Relaxed surfaces of Zn5In4Ga4S17 (I-4)

Miller indices refer to the conventional cell with roughly a = 15.8 Å, c = 5.4 Å. A slab's termination, or an adsorbate's site, needn't be the most stable one. Unless it was free, the lattice is the bulk crystal's, which may come from another functional.

A (100) slab (8 Ga, 8 In, 34 S and 10 Zn atoms), relaxed in r2SCAN+rVV10:
60
Lattice="5.3127 0 0 0 15.7525 0 0 0 29.3273" pbc="T T F"
S 5.205 0.787 7.122
S 0.242 4.6 7.101
S 2.88 10.825 7.232
Zn 0.894 2.631 7.865
Zn 3.773 12.457 8.395
In 1.098 6.215 8.539
S 2.561 14.429 8.471
S 5.194 8.341 8.607
Ga 3.86 0.513 8.78
In 1.469 10.219 9.055
S 2.638 2.333 9.446
S 0.055 12.138 9.976
S 2.912 5.895 10.142
Ga 1.377 13.924 10.326
Zn 4.023 7.924 10.599
S 5.275 0.014 10.814
S 2.832 9.82 11.119
Ga 1.439 1.853 11.302
S 0.004 3.576 11.552
In 1.472 5.52 12.149
S 2.675 13.439 12.125
S 5.183 7.353 12.545
Ga 3.908 15.249 12.706
In 1.291 9.331 12.978
S 2.665 1.349 13.138
S 5.143 11.216 13.453
Zn 4.088 3.226 13.551
Zn 1.265 12.933 13.992
S 2.896 5.13 14.065
S 0.052 14.927 14.386
S 2.708 8.702 14.942
S 0.24 2.746 15.263
Zn 3.921 10.696 15.336
Zn 1.431 4.651 15.777
S 2.486 12.412 15.874
S 0.009 6.527 16.189
In 3.947 14.298 16.35
Ga 1.251 8.38 16.621
S 2.526 0.524 16.782
In 4.128 2.356 17.179
S 0.019 10.19 17.202
S 2.661 4.3 17.775
Ga 4.096 6.023 18.026
S 0.176 13.809 18.208
S 2.619 7.862 18.513
Zn 1.367 15.705 18.728
Ga 4.033 9.704 19.001
S 0.256 1.982 19.185
S 2.711 11.49 19.352
S 5.295 5.544 19.881
In 4.125 13.409 20.272
Ga 1.204 7.363 20.547
S 2.538 15.288 20.721
In 3.755 1.661 20.788
S 5.218 9.2 20.856
Zn 1.116 11.172 20.932
Zn 3.551 5.245 21.463
S 0.224 12.803 22.095
S 2.898 3.276 22.226
S 2.548 7.089 22.205

A (101) slab (12 Ga, 12 In, 51 S and 15 Zn atoms), relaxed in r2SCAN+rVV10 with the first 42 atoms held:
90
Lattice="11.4511 0 0 0.6162 11.4345 0 0 0 30.1322" pbc="T T F"
S 4.897 7.328 11.47
S 8.319 5.194 11.813
Zn 7.586 0.771 11.895
S 11.379 3.145 11.907
Ga 11.447 10.148 12.032
S 3.142 1.137 12.204
Zn 6.342 6.009 12.728
S 6.99 10.431 12.702
S 1.891 6.365 12.931
S 10.173 8.514 12.894
Ga 1.282 1.912 13.24
S 5.102 4.096 13.191
S 8.454 2.059 13.682
Zn 5.063 11.215 13.7
S 0 0 13.986
Zn 11.505 7.011 14.147
S 3.634 9.396 14.204
In 3.145 4.924 14.436
S 7.049 7.418 14.438
S 10.26 5.149 14.698
In 6.365 2.779 14.848
Ga 9.472 0.728 15.175
S 1.873 2.9 15.167
Ga 1.934 10.08 15.498
S 4.993 0.924 15.615
S 8.931 10.302 15.747
In 5.059 8.046 15.75
In 8.333 5.952 15.945
S 0.683 8.285 16.087
Zn 11.431 3.872 16.204
S 3.664 6.16 16.504
S 7.086 4.027 16.847
S 10.146 1.977 16.941
Zn 6.97 11.038 16.929
Ga 10.214 8.981 17.067
S 2.525 11.404 17.238
S 5.757 9.263 17.736
Zn 5.109 4.841 17.762
S 8.94 7.346 17.928
S 0.659 5.197 17.965
S 3.87 2.928 18.225
Ga 0.049 0.745 18.274
S 4.269 2.365 7.183
S 3.164 7.552 7.861
S 6.359 5.162 8.08
S 9.749 3.104 8.525
Zn 7.364 6.985 8.536
Ga 2.734 2.74 8.636
S 1.194 1.09 8.931
Zn 5.21 1.209 8.869
S 4.834 10.588 9.147
In 4.322 6.094 9.346
Zn 1.615 7.881 9.398
S 8.301 8.704 9.388
S 11.439 6.309 9.595
In 7.822 3.857 9.764
Ga 10.772 1.919 10.089
S 3.052 4.167 10.271
Ga 3.084 11.291 10.445
S 6.316 2.119 10.564
S 9.571 0.043 10.7
In 6.196 9.283 10.763
In 9.609 7.122 10.978
S 1.915 9.45 11.075
Zn 1.088 5.051 11.238
S 7.145 0.927 18.714
Zn 3.852 10.122 18.742
S 10.784 10.286 18.947
Zn 10.293 5.786 19.196
S 2.572 8.208 19.317
In 1.966 3.818 19.542
S 5.71 6.155 19.589
S 8.961 4.062 19.805
In 5.136 1.771 20.038
Ga 0.578 8.66 19.973
S 0.634 1.739 20.166
Ga 8.698 11.211 20.393
S 4.29 11.295 20.648
S 7.56 9.283 20.745
Zn 9.932 2.34 20.818
In 3.774 6.637 21.138
S 10.871 7.194 21.147
In 6.999 4.728 21.206
Zn 5.365 9.563 21.609
S 2.217 4.883 21.665
Ga 8.704 7.663 21.707
S 9.169 0.634 22.031
S 5.791 2.844 22.074
S 4.468 8.071 22.911
S 7.929 6.157 23.004

A (211) slab (12 Ga, 12 In, 51 S and 15 Zn atoms), relaxed in r2SCAN+rVV10 with the first 32 atoms held:
90
Lattice="11.4511 0 0 -1.8486 13.5705 0 0 0 26.8415" pbc="T T F"
S 7.201 4.157 11.188
S 0.662 5.72 11.412
S 5.938 7.572 11.487
In 1.269 8.127 11.707
S -0.658 9.59 11.948
In 6.458 9.935 11.956
S 4.5 11.414 12.177
S 9.675 13.005 12.332
S 5.225 1.125 12.439
Ga 0.746 1.582 12.589
S 10.219 2.952 12.846
Zn 5.771 3.312 12.875
S 3.845 4.577 12.962
Ga -0.612 5.264 13.202
S 8.919 6.457 13.342
In 4.543 6.867 13.391
Zn 9.549 8.75 13.698
S 2.553 8.262 13.805
Zn 3.261 10.475 13.906
S 1.284 11.7 13.915
S 7.711 10.086 14.034
S 8.346 0.132 14.206
Zn 8.39 12.281 14.231
In 3.854 0.449 14.33
S 1.764 1.798 14.578
Ga 8.937 2.223 14.765
Zn 2.632 3.987 14.821
S 7.077 3.512 14.885
S 0.672 5.357 15.067
Ga 7.669 5.69 15.069
S 5.968 7.109 15.43
S -0.57 8.672 15.653
S 1.915 2.6 7.242
S 7.328 4.591 7.177
S 0.547 6.551 7.592
S 5.736 8.482 7.776
In 2.167 4.902 7.899
In 7.385 6.838 8.015
S -0.52 10.067 8.064
S 4.726 11.772 8.17
S 9.555 13.512 8.643
S 5.057 1.641 8.703
Ga 0.644 2.126 8.977
In 5.889 3.912 8.976
Ga -0.218 11.956 8.967
Zn 6.724 0.18 9.07
S 10.214 3.444 9.098
Zn -0.672 5.802 9.314
S 3.942 5.328 9.538
Zn 4.558 7.6 9.469
S 2.528 8.711 9.689
S 9.006 7.135 9.822
Zn 9.701 9.329 9.842
In 3.329 11.011 9.926
S 7.748 10.724 10.008
S 1.308 12.463 10.476
Ga 8.31 12.839 10.458
Zn 3.812 1.136 10.552
S 8.32 0.587 10.734
Ga 8.883 2.766 10.741
S 1.899 2.457 10.898
S 4.659 10.52 15.829
In 0.069 11.048 15.92
In 5.153 12.893 16.132
S 9.652 12.634 16.203
S 5.045 0.781 16.527
S 10.294 2.342 16.596
S 4.029 4.033 16.72
Ga -0.523 4.514 16.766
S 9.011 5.922 17.039
Zn 4.53 6.243 17.052
S 2.693 7.564 17.319
Zn 8.067 11.809 17.51
Ga 9.813 8.34 17.58
S 7.839 9.502 17.639
In 3.297 9.91 17.791
Zn 1.717 13.428 17.977
Zn 8.72 1.765 18.155
In 2.421 3.136 18.242
S 1.234 11.209 18.16
S 6.404 13.11 18.314
Ga 7.605 5.064 18.603
Zn 1.012 6.92 18.601
S 0.511 4.645 18.786
Ga 6.242 8.665 18.911
S 5.925 6.438 19.145
S 2.22 1.056 19.272
S 7.573 3.13 19.488
S -0.686 8.04 19.499
S 4.742 9.915 19.806

A (321) slab (16 Ga, 16 In, 68 S and 20 Zn atoms), relaxed in r2SCAN+rVV10 with the first 45 atoms held:
120
Lattice="11.4511 0 0 -3.081 17.0582 0 0 0 27.5927" pbc="T T F"
S 8.433 0.755 11.391
Ga 7.052 16.349 11.395
S 0.055 16.026 11.476
Zn 2.016 14.637 11.578
S 6.461 14.193 11.758
S 7.729 10.751 11.941
S 1.148 12.457 11.887
In 3.237 11.089 11.982
Ga 8.321 12.916 11.963
S 2.516 8.74 12.157
Zn 9.622 9.381 12.319
Zn 4.493 7.551 12.453
Zn -0.67 5.828 12.681
S 8.943 7.205 12.674
S 10.152 3.518 12.906
In 5.776 3.928 12.851
S 3.786 5.382 12.906
S 5.078 1.603 13.006
Ga 0.621 2.328 13.067
Zn 7.004 0.356 13.236
S 0 0 13.297
S 3.377 15.187 13.357
Ga -1.102 15.668 13.389
S -1.776 13.523 13.674
S 4.5 11.944 13.919
In 6.458 10.457 14.073
S 5.938 8.051 14.206
S -0.658 10.12 14.151
In 1.269 8.643 14.282
S 0.662 6.239 14.594
Ga 8.901 3.205 14.769
S 7.201 4.669 14.766
S 1.904 2.881 14.85
Zn 3.865 1.493 14.952
S 8.309 1.049 15.133
S 6.497 14.665 15.316
S -0.084 16.371 15.261
Ga 7.088 16.83 15.337
In 2.005 15.003 15.357
S 1.284 12.654 15.532
Zn 8.39 13.295 15.694
Zn 3.261 11.465 15.828
S 7.711 11.119 16.049
Zn 9.549 9.742 16.055
In 4.543 7.842 16.226
S 6.895 4.352 7.009
S 8.427 0.292 7.321
S 1.757 2.303 7.345
S 2.949 8.735 7.419
In 8.422 2.657 7.559
S 8.27 10.307 7.599
S 6.497 13.727 7.888
S 0.005 15.42 7.868
In 3.384 0.75 7.984
S 1.086 11.927 7.955
Ga 7.98 12.32 8.412
Zn 2.912 10.719 8.461
S 8.998 6.922 8.574
S 3.691 4.96 8.744
Zn 5.714 3.781 8.846
In 4.179 7.357 8.817
Ga 9.521 9.082 8.896
Zn 0.54 1.872 9.183
S 10.169 3.274 9.187
Zn -0.856 5.433 9.343
In 4.036 17.026 9.336
S 5.182 1.563 9.42
S 8.298 16.637 9.544
S 3.221 14.755 9.614
Zn 5.151 13.514 9.745
Ga -1.241 15.415 9.673
Ga 0.242 11.796 9.925
S 4.577 11.256 9.961
S -1.848 13.087 9.977
S -0.452 9.614 10.424
S 5.759 8.088 10.553
In 7.651 6.518 10.703
S 7.1 4.151 10.792
S 0.629 6.241 10.809
In 2.519 4.667 10.89
S 1.849 2.311 11.202
S 8.845 7.458 16.288
S 2.55 9.312 16.319
S 3.823 5.517 16.381
Ga -0.672 6.264 16.387
Zn 5.769 4.305 16.635
Ga 0.677 2.609 16.738
S 10.165 3.932 16.687
S 5.223 2.036 16.763
S 0.057 0.409 17.058
S 3.226 15.874 17.348
In 5.189 14.386 17.438
S -1.853 14.133 17.494
S 4.739 11.96 17.594
In 0.007 12.577 17.638
S -0.538 10.168 17.964
S 0.687 6.831 18.127
Ga 7.592 7.112 18.193
S 5.862 8.561 18.236
Zn 2.8 5.339 18.447
In 3.625 1.582 18.496
S 7.038 4.952 18.545
S 1.737 3.175 18.635
Zn 9.871 0.177 18.686
Ga 8.904 3.652 18.874
Zn 1.75 15.344 18.99
Zn 8.149 13.455 19.081
S 8.291 1.586 19.234
Ga 9.201 10.114 19.361
In 3.157 11.479 19.38
S 6.502 15.053 19.413
Ga -0.861 6.428 19.627
S 1.36 13.173 19.662
Zn 4.188 7.895 19.821
S 0.335 16.767 19.894
S 8.885 7.92 20.042
S 7.966 11.585 20.293
S 3.663 5.861 20.392
S 10.214 4.498 20.504
S 3 9.596 20.708
